Relaxed structures from a DFT study of the Cu adatom on fcc Cu(331)

They can include metastable forms and reference structures, such as a clean host or a free molecule. Learned potentials proposed many of the starting structures, and made any amorphous part.

The clean face (Cu11), relaxed in r2SCAN with the first 5 atoms held:
11
Lattice="2.5284 0 0 1.2642 5.5105 0 0 0 23" pbc="T T F"
Cu 1.264 3.77 6.5
Cu 2.528 1.74 7.32
Cu 2.528 5.22 8.141
Cu 1.264 3.19 8.961
Cu 2.528 1.16 9.781
Cu 2.528 4.633 10.599
Cu 1.264 2.611 11.415
Cu 2.528 0.57 12.217
Cu 2.528 4.016 13.088
Cu 1.264 2.026 13.873
Cu 2.528 0.01 14.57

A slab (Cu77), relaxed in r2SCAN with the first 35 atoms held:
77
Lattice="8.8493 5.5105 0 -8.8493 5.5105 0 0 0 23" pbc="T T F"
Cu -3.793 3.77 6.5
Cu -1.264 3.77 6.5
Cu 1.264 3.77 6.5
Cu 3.793 3.77 6.5
Cu -2.528 9.281 6.5
Cu 0 9.281 6.5
Cu 2.528 9.281 6.5
Cu -2.528 1.74 7.32
Cu 0 1.74 7.32
Cu 2.528 1.74 7.32
Cu -3.793 7.251 7.32
Cu -1.264 7.251 7.32
Cu 1.264 7.251 7.32
Cu 3.793 7.251 7.32
Cu -7.585 5.22 8.141
Cu -5.057 5.22 8.141
Cu -2.528 5.22 8.141
Cu 0 5.22 8.141
Cu 2.528 5.22 8.141
Cu 5.057 5.22 8.141
Cu 7.585 5.22 8.141
Cu -3.793 3.19 8.961
Cu -1.264 3.19 8.961
Cu 1.264 3.19 8.961
Cu 3.793 3.19 8.961
Cu -2.528 8.701 8.961
Cu 0 8.701 8.961
Cu 2.528 8.701 8.961
Cu 0 1.16 9.781
Cu -6.321 6.671 9.781
Cu -3.793 6.671 9.781
Cu -1.264 6.671 9.781
Cu 1.264 6.671 9.781
Cu 3.793 6.671 9.781
Cu 6.321 6.671 9.781
Cu -5.057 4.634 10.597
Cu -2.528 4.634 10.597
Cu 0 4.634 10.597
Cu 2.528 4.634 10.597
Cu 5.057 4.634 10.597
Cu -1.264 10.144 10.597
Cu 1.264 10.144 10.597
Cu -3.793 2.612 11.411
Cu -1.264 2.612 11.411
Cu 1.264 2.612 11.411
Cu 3.793 2.612 11.411
Cu -2.528 8.122 11.411
Cu 0 8.122 11.411
Cu 2.528 8.122 11.411
Cu 0 0.573 12.212
Cu -6.321 6.083 12.212
Cu -3.793 6.083 12.212
Cu -1.264 6.083 12.212
Cu 1.264 6.083 12.212
Cu 3.793 6.083 12.212
Cu 6.321 6.083 12.212
Cu -5.057 4.02 13.08
Cu -2.528 4.02 13.08
Cu 0 4.02 13.08
Cu 2.528 4.02 13.08
Cu 5.057 4.02 13.08
Cu -1.264 9.53 13.08
Cu 1.264 9.53 13.08
Cu -1.264 2.031 13.866
Cu 1.264 2.031 13.866
Cu -5.057 7.542 13.866
Cu -2.528 7.542 13.866
Cu 0 7.542 13.866
Cu 2.528 7.542 13.866
Cu 5.057 7.542 13.866
Cu 0 0.013 14.563
Cu -6.321 5.524 14.563
Cu -3.793 5.524 14.563
Cu -1.264 5.524 14.563
Cu 1.264 5.524 14.563
Cu 3.793 5.524 14.563
Cu 6.321 5.524 14.563

A slab (Cu78), relaxed in r2SCAN with the first 35 atoms held:
78
Lattice="8.8493 5.5105 0 -8.8493 5.5105 0 0 0 23" pbc="T T F"
Cu -3.793 3.77 6.5
Cu -1.264 3.77 6.5
Cu 1.264 3.77 6.5
Cu 3.793 3.77 6.5
Cu -2.528 9.281 6.5
Cu 0 9.281 6.5
Cu 2.528 9.281 6.5
Cu -2.528 1.74 7.32
Cu 0 1.74 7.32
Cu 2.528 1.74 7.32
Cu -3.793 7.251 7.32
Cu -1.264 7.251 7.32
Cu 1.264 7.251 7.32
Cu 3.793 7.251 7.32
Cu -7.585 5.22 8.141
Cu -5.057 5.22 8.141
Cu -2.528 5.22 8.141
Cu 0 5.22 8.141
Cu 2.528 5.22 8.141
Cu 5.057 5.22 8.141
Cu 7.585 5.22 8.141
Cu -3.793 3.19 8.961
Cu -1.264 3.19 8.961
Cu 1.264 3.19 8.961
Cu 3.793 3.19 8.961
Cu -2.528 8.701 8.961
Cu 0 8.701 8.961
Cu 2.528 8.701 8.961
Cu 0 1.16 9.781
Cu -6.321 6.671 9.781
Cu -3.793 6.671 9.781
Cu -1.264 6.671 9.781
Cu 1.264 6.671 9.781
Cu 3.793 6.671 9.781
Cu 6.321 6.671 9.781
Cu -5.055 4.635 10.598
Cu -2.528 4.634 10.6
Cu 0 4.637 10.594
Cu 2.528 4.635 10.6
Cu 5.055 4.635 10.598
Cu -1.266 10.143 10.597
Cu 1.266 10.143 10.597
Cu -3.793 2.61 11.417
Cu -1.268 2.604 11.406
Cu 1.268 2.604 11.406
Cu 3.794 2.61 11.417
Cu -2.529 8.127 11.414
Cu 0 8.126 11.414
Cu 2.529 8.127 11.414
Cu 0 0.567 12.21
Cu -6.322 6.083 12.216
Cu -3.79 6.082 12.218
Cu -1.268 6.094 12.216
Cu 1.269 6.094 12.216
Cu 3.791 6.082 12.218
Cu 6.322 6.083 12.216
Cu 0.001 4.041 13.01
Cu -5.058 4.02 13.086
Cu -2.535 4.021 13.085
Cu 2.536 4.021 13.085
Cu 5.059 4.02 13.086
Cu -1.261 9.536 13.089
Cu 1.262 9.536 13.089
Cu -1.277 2.021 13.88
Cu 1.278 2.02 13.88
Cu -5.049 7.538 13.871
Cu -2.521 7.536 13.871
Cu 0 7.543 13.868
Cu 2.521 7.536 13.871
Cu 5.05 7.538 13.871
Cu 0.001 0.03 14.583
Cu -6.313 5.519 14.574
Cu -3.786 5.524 14.574
Cu -1.256 5.515 14.604
Cu 1.258 5.516 14.605
Cu 3.787 5.525 14.574
Cu 6.314 5.519 14.573
Cu 0.001 3.52 15.313

A slab (Cu78), relaxed in r2SCAN with the first 35 atoms held:
78
Lattice="8.8493 5.5105 0 -8.8493 5.5105 0 0 0 23" pbc="T T F"
Cu -3.793 3.77 6.5
Cu -1.264 3.77 6.5
Cu 1.264 3.77 6.5
Cu 3.793 3.77 6.5
Cu -2.528 9.281 6.5
Cu 0 9.281 6.5
Cu 2.528 9.281 6.5
Cu -2.528 1.74 7.32
Cu 0 1.74 7.32
Cu 2.528 1.74 7.32
Cu -3.793 7.251 7.32
Cu -1.264 7.251 7.32
Cu 1.264 7.251 7.32
Cu 3.793 7.251 7.32
Cu -7.585 5.22 8.141
Cu -5.057 5.22 8.141
Cu -2.528 5.22 8.141
Cu 0 5.22 8.141
Cu 2.528 5.22 8.141
Cu 5.057 5.22 8.141
Cu 7.585 5.22 8.141
Cu -3.793 3.19 8.961
Cu -1.264 3.19 8.961
Cu 1.264 3.19 8.961
Cu 3.793 3.19 8.961
Cu -2.528 8.701 8.961
Cu 0 8.701 8.961
Cu 2.528 8.701 8.961
Cu 0 1.16 9.781
Cu -6.321 6.671 9.781
Cu -3.793 6.671 9.781
Cu -1.264 6.671 9.781
Cu 1.264 6.671 9.781
Cu 3.793 6.671 9.781
Cu 6.321 6.671 9.781
Cu -5.053 4.633 10.593
Cu -2.528 4.633 10.602
Cu -0.001 4.634 10.593
Cu 2.529 4.634 10.593
Cu 5.056 4.633 10.602
Cu -1.269 10.143 10.593
Cu 1.264 10.142 10.59
Cu -3.793 2.614 11.416
Cu -1.261 2.605 11.428
Cu 1.264 2.604 11.417
Cu 3.789 2.605 11.427
Cu -2.529 8.124 11.416
Cu -0.003 8.123 11.407
Cu 2.531 8.123 11.407
Cu -0.002 0.56 12.207
Cu -6.32 6.071 12.208
Cu -3.8 6.085 12.224
Cu -1.267 6.086 12.215
Cu 1.264 6.089 12.21
Cu 3.795 6.087 12.214
Cu 6.328 6.085 12.223
Cu -5.064 4.029 13.086
Cu -2.53 4.019 13.086
Cu -0.005 4.032 13.071
Cu 2.533 4.032 13.071
Cu 5.057 4.019 13.085
Cu -1.259 9.539 13.085
Cu 1.264 9.533 13.069
Cu 1.264 2.052 13.831
Cu -1.253 2.035 13.905
Cu -5.068 7.546 13.904
Cu -2.533 7.544 13.873
Cu -0.001 7.548 13.865
Cu 2.529 7.547 13.864
Cu 5.06 7.545 13.873
Cu -6.319 5.514 14.605
Cu -3.794 5.523 14.576
Cu -1.268 5.529 14.566
Cu 1.264 5.527 14.562
Cu 3.795 5.529 14.566
Cu 6.32 5.523 14.575
Cu 8.844 5.511 14.603
Cu 1.256 1.399 16.056

The clean face (Cu15), relaxed in r2SCAN with the first 9 atoms held:
15
Lattice="2.5284 0 0 1.2642 5.5105 0 0 0 26" pbc="T T F"
Cu 1.264 0.87 6.5
Cu 1.264 4.35 7.32
Cu 2.528 2.32 8.141
Cu 1.264 0.29 8.961
Cu 1.264 3.77 9.781
Cu 2.528 1.74 10.602
Cu 2.528 5.22 11.422
Cu 1.264 3.19 12.242
Cu 2.528 1.16 13.062
Cu 2.528 4.634 13.887
Cu 1.264 2.613 14.706
Cu 2.528 0.569 15.505
Cu 2.528 4.017 16.384
Cu 1.264 2.024 17.165
Cu 2.528 0.012 17.867

A slab (Cu180), relaxed in r2SCAN with the first 108 atoms held:
180
Lattice="7.5851 11.0209 0 -7.5851 11.0209 0 0 0 26" pbc="T T F"
Cu -2.528 6.381 6.5
Cu 0 6.381 6.5
Cu 2.528 6.381 6.5
Cu -6.321 11.891 6.5
Cu -3.793 11.891 6.5
Cu -1.264 11.891 6.5
Cu 1.264 11.891 6.5
Cu 3.793 11.891 6.5
Cu 6.321 11.891 6.5
Cu -2.528 17.401 6.5
Cu 0 17.401 6.5
Cu 2.528 17.401 6.5
Cu -1.264 4.35 7.32
Cu 1.264 4.35 7.32
Cu -5.057 9.861 7.32
Cu -2.528 9.861 7.32
Cu 0 9.861 7.32
Cu 2.528 9.861 7.32
Cu 5.057 9.861 7.32
Cu -3.793 15.371 7.32
Cu -1.264 15.371 7.32
Cu 1.264 15.371 7.32
Cu 3.793 15.371 7.32
Cu 0 20.882 7.32
Cu 0 2.32 8.141
Cu -3.793 7.831 8.141
Cu -1.264 7.831 8.141
Cu 1.264 7.831 8.141
Cu 3.793 7.831 8.141
Cu -5.057 13.341 8.141
Cu -2.528 13.341 8.141
Cu 0 13.341 8.141
Cu 2.528 13.341 8.141
Cu 5.057 13.341 8.141
Cu -1.264 18.852 8.141
Cu 1.264 18.852 8.141
Cu -2.528 5.801 8.961
Cu 0 5.801 8.961
Cu 2.528 5.801 8.961
Cu -6.321 11.311 8.961
Cu -3.793 11.311 8.961
Cu -1.264 11.311 8.961
Cu 1.264 11.311 8.961
Cu 3.793 11.311 8.961
Cu 6.321 11.311 8.961
Cu -2.528 16.821 8.961
Cu 0 16.821 8.961
Cu 2.528 16.821 8.961
Cu -1.264 3.77 9.781
Cu 1.264 3.77 9.781
Cu -5.057 9.281 9.781
Cu -2.528 9.281 9.781
Cu 0 9.281 9.781
Cu 2.528 9.281 9.781
Cu 5.057 9.281 9.781
Cu -3.793 14.791 9.781
Cu -1.264 14.791 9.781
Cu 1.264 14.791 9.781
Cu 3.793 14.791 9.781
Cu 0 20.302 9.781
Cu 0 1.74 10.602
Cu -3.793 7.251 10.602
Cu -1.264 7.251 10.602
Cu 1.264 7.251 10.602
Cu 3.793 7.251 10.602
Cu -5.057 12.761 10.602
Cu -2.528 12.761 10.602
Cu 0 12.761 10.602
Cu 2.528 12.761 10.602
Cu 5.057 12.761 10.602
Cu -1.264 18.271 10.602
Cu 1.264 18.271 10.602
Cu -2.528 5.22 11.422
Cu 0 5.22 11.422
Cu 2.528 5.22 11.422
Cu -6.321 10.731 11.422
Cu -3.793 10.731 11.422
Cu -1.264 10.731 11.422
Cu 1.264 10.731 11.422
Cu 3.793 10.731 11.422
Cu 6.321 10.731 11.422
Cu -2.528 16.241 11.422
Cu 0 16.241 11.422
Cu 2.528 16.241 11.422
Cu -1.264 3.19 12.242
Cu 1.264 3.19 12.242
Cu -5.057 8.701 12.242
Cu -2.528 8.701 12.242
Cu 0 8.701 12.242
Cu 2.528 8.701 12.242
Cu 5.057 8.701 12.242
Cu -3.793 14.211 12.242
Cu -1.264 14.211 12.242
Cu 1.264 14.211 12.242
Cu 3.793 14.211 12.242
Cu 0 19.722 12.242
Cu 0 1.16 13.062
Cu -3.793 6.671 13.062
Cu -1.264 6.671 13.062
Cu 1.264 6.671 13.062
Cu 3.793 6.671 13.062
Cu -5.057 12.181 13.062
Cu -2.528 12.181 13.062
Cu 0 12.181 13.062
Cu 2.528 12.181 13.062
Cu 5.057 12.181 13.062
Cu -1.264 17.692 13.062
Cu 1.264 17.692 13.062
Cu -2.528 4.633 13.879
Cu 0 4.633 13.879
Cu 2.528 4.633 13.879
Cu -6.321 10.144 13.879
Cu -3.793 10.144 13.879
Cu -1.264 10.144 13.879
Cu 1.264 10.144 13.879
Cu 3.793 10.144 13.879
Cu 6.321 10.144 13.879
Cu -2.528 15.654 13.879
Cu 0 15.654 13.879
Cu 2.528 15.654 13.879
Cu -1.264 2.611 14.698
Cu 1.264 2.611 14.698
Cu -5.057 8.121 14.698
Cu -2.528 8.121 14.698
Cu 0 8.121 14.698
Cu 2.528 8.121 14.698
Cu 5.057 8.121 14.698
Cu -3.793 13.632 14.698
Cu -1.264 13.632 14.698
Cu 1.264 13.632 14.698
Cu 3.793 13.632 14.698
Cu 0 19.142 14.698
Cu 0 0.563 15.501
Cu -3.793 6.073 15.501
Cu -1.264 6.073 15.501
Cu 1.264 6.073 15.501
Cu 3.793 6.073 15.501
Cu -5.057 11.584 15.501
Cu -2.528 11.584 15.501
Cu 0 11.584 15.501
Cu 2.528 11.584 15.501
Cu 5.057 11.584 15.501
Cu -1.264 17.094 15.501
Cu 1.264 17.094 15.501
Cu -2.528 4.012 16.38
Cu 0 4.012 16.38
Cu 2.528 4.012 16.38
Cu -6.321 9.522 16.38
Cu -3.793 9.522 16.38
Cu -1.264 9.522 16.38
Cu 1.264 9.522 16.38
Cu 3.793 9.522 16.38
Cu 6.321 9.522 16.38
Cu -2.528 15.033 16.38
Cu 0 15.033 16.38
Cu 2.528 15.033 16.38
Cu -1.264 2.019 17.159
Cu 1.264 2.019 17.159
Cu -5.057 7.529 17.159
Cu -2.528 7.529 17.159
Cu 0 7.529 17.159
Cu 2.528 7.529 17.159
Cu 5.057 7.529 17.159
Cu -3.793 13.04 17.159
Cu -1.264 13.04 17.159
Cu 1.264 13.04 17.159
Cu 3.793 13.04 17.159
Cu 0 18.55 17.159
Cu 0 0.007 17.861
Cu -3.793 5.518 17.861
Cu -1.264 5.518 17.861
Cu 1.264 5.518 17.861
Cu 3.793 5.518 17.861
Cu -5.057 11.028 17.861
Cu -2.528 11.028 17.861
Cu 0 11.028 17.861
Cu 2.528 11.028 17.861
Cu 5.057 11.028 17.861
Cu -1.264 16.539 17.861
Cu 1.264 16.539 17.861

A slab (Cu181), relaxed in r2SCAN with the first 108 atoms held:
181
Lattice="7.5851 11.0209 0 -7.5851 11.0209 0 0 0 26" pbc="T T F"
Cu -2.528 6.381 6.5
Cu 0 6.381 6.5
Cu 2.528 6.381 6.5
Cu -6.321 11.891 6.5
Cu -3.793 11.891 6.5
Cu -1.264 11.891 6.5
Cu 1.264 11.891 6.5
Cu 3.793 11.891 6.5
Cu 6.321 11.891 6.5
Cu -2.528 17.401 6.5
Cu 0 17.401 6.5
Cu 2.528 17.401 6.5
Cu -1.264 4.35 7.32
Cu 1.264 4.35 7.32
Cu -5.057 9.861 7.32
Cu -2.528 9.861 7.32
Cu 0 9.861 7.32
Cu 2.528 9.861 7.32
Cu 5.057 9.861 7.32
Cu -3.793 15.371 7.32
Cu -1.264 15.371 7.32
Cu 1.264 15.371 7.32
Cu 3.793 15.371 7.32
Cu 0 20.882 7.32
Cu 0 2.32 8.141
Cu -3.793 7.831 8.141
Cu -1.264 7.831 8.141
Cu 1.264 7.831 8.141
Cu 3.793 7.831 8.141
Cu -5.057 13.341 8.141
Cu -2.528 13.341 8.141
Cu 0 13.341 8.141
Cu 2.528 13.341 8.141
Cu 5.057 13.341 8.141
Cu -1.264 18.852 8.141
Cu 1.264 18.852 8.141
Cu -2.528 5.801 8.961
Cu 0 5.801 8.961
Cu 2.528 5.801 8.961
Cu -6.321 11.311 8.961
Cu -3.793 11.311 8.961
Cu -1.264 11.311 8.961
Cu 1.264 11.311 8.961
Cu 3.793 11.311 8.961
Cu 6.321 11.311 8.961
Cu -2.528 16.821 8.961
Cu 0 16.821 8.961
Cu 2.528 16.821 8.961
Cu -1.264 3.77 9.781
Cu 1.264 3.77 9.781
Cu -5.057 9.281 9.781
Cu -2.528 9.281 9.781
Cu 0 9.281 9.781
Cu 2.528 9.281 9.781
Cu 5.057 9.281 9.781
Cu -3.793 14.791 9.781
Cu -1.264 14.791 9.781
Cu 1.264 14.791 9.781
Cu 3.793 14.791 9.781
Cu 0 20.302 9.781
Cu 0 1.74 10.602
Cu -3.793 7.251 10.602
Cu -1.264 7.251 10.602
Cu 1.264 7.251 10.602
Cu 3.793 7.251 10.602
Cu -5.057 12.761 10.602
Cu -2.528 12.761 10.602
Cu 0 12.761 10.602
Cu 2.528 12.761 10.602
Cu 5.057 12.761 10.602
Cu -1.264 18.271 10.602
Cu 1.264 18.271 10.602
Cu -2.528 5.22 11.422
Cu 0 5.22 11.422
Cu 2.528 5.22 11.422
Cu -6.321 10.731 11.422
Cu -3.793 10.731 11.422
Cu -1.264 10.731 11.422
Cu 1.264 10.731 11.422
Cu 3.793 10.731 11.422
Cu 6.321 10.731 11.422
Cu -2.528 16.241 11.422
Cu 0 16.241 11.422
Cu 2.528 16.241 11.422
Cu -1.264 3.19 12.242
Cu 1.264 3.19 12.242
Cu -5.057 8.701 12.242
Cu -2.528 8.701 12.242
Cu 0 8.701 12.242
Cu 2.528 8.701 12.242
Cu 5.057 8.701 12.242
Cu -3.793 14.211 12.242
Cu -1.264 14.211 12.242
Cu 1.264 14.211 12.242
Cu 3.793 14.211 12.242
Cu 0 19.722 12.242
Cu 0 1.16 13.062
Cu -3.793 6.671 13.062
Cu -1.264 6.671 13.062
Cu 1.264 6.671 13.062
Cu 3.793 6.671 13.062
Cu -5.057 12.181 13.062
Cu -2.528 12.181 13.062
Cu 0 12.181 13.062
Cu 2.528 12.181 13.062
Cu 5.057 12.181 13.062
Cu -1.264 17.692 13.062
Cu 1.264 17.692 13.062
Cu -2.529 4.634 13.881
Cu 0 4.633 13.881
Cu 2.528 4.636 13.875
Cu -6.322 10.143 13.88
Cu -3.791 10.143 13.88
Cu -1.265 10.144 13.879
Cu 1.264 10.143 13.878
Cu 3.793 10.144 13.878
Cu 6.322 10.144 13.879
Cu -2.528 15.654 13.881
Cu 0 15.655 13.88
Cu 2.528 15.655 13.879
Cu -1.265 2.609 14.701
Cu 1.26 2.602 14.69
Cu -5.057 8.125 14.701
Cu -2.53 8.123 14.702
Cu -0.002 8.123 14.698
Cu 2.528 8.122 14.698
Cu 5.059 8.123 14.698
Cu -3.788 13.623 14.69
Cu -1.263 13.63 14.701
Cu 1.264 13.632 14.699
Cu 3.792 13.632 14.699
Cu 0.002 19.144 14.702
Cu 0 0.563 15.504
Cu -3.794 6.076 15.502
Cu -1.265 6.075 15.505
Cu 1.258 6.084 15.501
Cu 3.799 6.084 15.502
Cu -5.057 11.58 15.499
Cu -2.529 11.584 15.504
Cu 0.002 11.581 15.5
Cu 2.528 11.582 15.5
Cu 5.055 11.581 15.5
Cu -1.263 17.096 15.505
Cu 1.265 17.097 15.502
Cu 2.528 4.033 16.3
Cu -2.531 4.013 16.381
Cu -0.008 4.013 16.379
Cu -6.319 9.529 16.389
Cu -3.794 9.529 16.389
Cu -1.263 9.521 16.382
Cu 1.264 9.52 16.38
Cu 3.793 9.52 16.38
Cu 6.32 9.521 16.382
Cu -2.52 15.035 16.38
Cu 0.002 15.034 16.381
Cu 2.528 15.035 16.379
Cu -1.272 2.014 17.157
Cu 1.25 2.008 17.169
Cu -5.057 7.533 17.161
Cu -2.529 7.534 17.163
Cu 0.004 7.523 17.162
Cu 2.528 7.528 17.159
Cu 5.052 7.523 17.162
Cu -3.778 13.029 17.169
Cu -1.256 13.035 17.157
Cu 1.266 13.039 17.157
Cu 3.791 13.039 17.157
Cu 0 18.555 17.163
Cu -3.792 5.522 17.86
Cu -1.263 5.522 17.865
Cu 1.269 5.506 17.892
Cu 3.787 5.506 17.892
Cu -5.057 11.044 17.878
Cu -2.519 11.023 17.868
Cu 0.005 11.025 17.862
Cu 2.528 11.026 17.859
Cu 5.052 11.025 17.862
Cu 7.576 11.023 17.868
Cu -1.265 16.543 17.865
Cu 1.264 16.543 17.86
Cu -5.057 14.53 18.603

A slab (Cu181), relaxed in r2SCAN with the first 108 atoms held:
181
Lattice="7.5851 11.0209 0 -7.5851 11.0209 0 0 0 26" pbc="T T F"
Cu -2.528 6.381 6.5
Cu 0 6.381 6.5
Cu 2.528 6.381 6.5
Cu -6.321 11.891 6.5
Cu -3.793 11.891 6.5
Cu -1.264 11.891 6.5
Cu 1.264 11.891 6.5
Cu 3.793 11.891 6.5
Cu 6.321 11.891 6.5
Cu -2.528 17.401 6.5
Cu 0 17.401 6.5
Cu 2.528 17.401 6.5
Cu -1.264 4.35 7.32
Cu 1.264 4.35 7.32
Cu -5.057 9.861 7.32
Cu -2.528 9.861 7.32
Cu 0 9.861 7.32
Cu 2.528 9.861 7.32
Cu 5.057 9.861 7.32
Cu -3.793 15.371 7.32
Cu -1.264 15.371 7.32
Cu 1.264 15.371 7.32
Cu 3.793 15.371 7.32
Cu 0 20.882 7.32
Cu 0 2.32 8.141
Cu -3.793 7.831 8.141
Cu -1.264 7.831 8.141
Cu 1.264 7.831 8.141
Cu 3.793 7.831 8.141
Cu -5.057 13.341 8.141
Cu -2.528 13.341 8.141
Cu 0 13.341 8.141
Cu 2.528 13.341 8.141
Cu 5.057 13.341 8.141
Cu -1.264 18.852 8.141
Cu 1.264 18.852 8.141
Cu -2.528 5.801 8.961
Cu 0 5.801 8.961
Cu 2.528 5.801 8.961
Cu -6.321 11.311 8.961
Cu -3.793 11.311 8.961
Cu -1.264 11.311 8.961
Cu 1.264 11.311 8.961
Cu 3.793 11.311 8.961
Cu 6.321 11.311 8.961
Cu -2.528 16.821 8.961
Cu 0 16.821 8.961
Cu 2.528 16.821 8.961
Cu -1.264 3.77 9.781
Cu 1.264 3.77 9.781
Cu -5.057 9.281 9.781
Cu -2.528 9.281 9.781
Cu 0 9.281 9.781
Cu 2.528 9.281 9.781
Cu 5.057 9.281 9.781
Cu -3.793 14.791 9.781
Cu -1.264 14.791 9.781
Cu 1.264 14.791 9.781
Cu 3.793 14.791 9.781
Cu 0 20.302 9.781
Cu 0 1.74 10.602
Cu -3.793 7.251 10.602
Cu -1.264 7.251 10.602
Cu 1.264 7.251 10.602
Cu 3.793 7.251 10.602
Cu -5.057 12.761 10.602
Cu -2.528 12.761 10.602
Cu 0 12.761 10.602
Cu 2.528 12.761 10.602
Cu 5.057 12.761 10.602
Cu -1.264 18.271 10.602
Cu 1.264 18.271 10.602
Cu -2.528 5.22 11.422
Cu 0 5.22 11.422
Cu 2.528 5.22 11.422
Cu -6.321 10.731 11.422
Cu -3.793 10.731 11.422
Cu -1.264 10.731 11.422
Cu 1.264 10.731 11.422
Cu 3.793 10.731 11.422
Cu 6.321 10.731 11.422
Cu -2.528 16.241 11.422
Cu 0 16.241 11.422
Cu 2.528 16.241 11.422
Cu -1.264 3.19 12.242
Cu 1.264 3.19 12.242
Cu -5.057 8.701 12.242
Cu -2.528 8.701 12.242
Cu 0 8.701 12.242
Cu 2.528 8.701 12.242
Cu 5.057 8.701 12.242
Cu -3.793 14.211 12.242
Cu -1.264 14.211 12.242
Cu 1.264 14.211 12.242
Cu 3.793 14.211 12.242
Cu 0 19.722 12.242
Cu 0 1.16 13.062
Cu -3.793 6.671 13.062
Cu -1.264 6.671 13.062
Cu 1.264 6.671 13.062
Cu 3.793 6.671 13.062
Cu -5.057 12.181 13.062
Cu -2.528 12.181 13.062
Cu 0 12.181 13.062
Cu 2.528 12.181 13.062
Cu 5.057 12.181 13.062
Cu -1.264 17.692 13.062
Cu 1.264 17.692 13.062
Cu -2.528 4.632 13.881
Cu -0.001 4.634 13.872
Cu 2.53 4.635 13.872
Cu -6.32 10.142 13.871
Cu -3.788 10.143 13.874
Cu -1.265 10.147 13.883
Cu 1.265 10.146 13.879
Cu 3.795 10.148 13.883
Cu 6.318 10.143 13.875
Cu -2.529 15.653 13.881
Cu 0 15.655 13.88
Cu 2.529 15.655 13.88
Cu -1.26 2.606 14.712
Cu 1.264 2.606 14.696
Cu -5.054 8.121 14.695
Cu -2.53 8.125 14.701
Cu -0.001 8.126 14.697
Cu 2.53 8.126 14.698
Cu 5.059 8.126 14.701
Cu -3.796 13.627 14.711
Cu -1.265 13.632 14.699
Cu 1.264 13.633 14.698
Cu 3.793 13.631 14.699
Cu -0.001 19.142 14.695
Cu -0.002 0.553 15.492
Cu -3.792 6.075 15.501
Cu -1.266 6.079 15.498
Cu 1.264 6.082 15.496
Cu 3.796 6.079 15.498
Cu -5.053 11.573 15.491
Cu -2.534 11.589 15.511
Cu -0.001 11.587 15.502
Cu 2.53 11.587 15.502
Cu 5.064 11.589 15.512
Cu -1.263 17.097 15.502
Cu 1.265 17.097 15.501
Cu -2.528 4.013 16.381
Cu -0.004 4.031 16.364
Cu 2.534 4.031 16.363
Cu -6.32 9.527 16.366
Cu -3.798 9.533 16.383
Cu -1.266 9.528 16.38
Cu 1.265 9.527 16.378
Cu 3.797 9.527 16.381
Cu 6.329 9.534 16.384
Cu -2.527 15.034 16.381
Cu 0 15.035 16.38
Cu 2.529 15.035 16.379
Cu 1.265 2.044 17.102
Cu -1.253 2.028 17.191
Cu -5.056 7.537 17.156
Cu -2.53 7.537 17.158
Cu 0 7.535 17.157
Cu 2.531 7.534 17.157
Cu 5.061 7.536 17.157
Cu -3.803 13.048 17.191
Cu -1.267 13.041 17.161
Cu 1.265 13.042 17.157
Cu 3.796 13.041 17.16
Cu 0.002 18.558 17.156
Cu -0.002 0.005 17.89
Cu -3.793 5.525 17.859
Cu -1.266 5.527 17.858
Cu 1.265 5.527 17.857
Cu 3.797 5.526 17.858
Cu -5.051 11.023 17.888
Cu -2.528 11.029 17.869
Cu 0.001 11.032 17.86
Cu 2.53 11.031 17.86
Cu 5.058 11.03 17.87
Cu -1.262 16.545 17.86
Cu 1.265 16.546 17.858
Cu -6.313 12.437 19.328
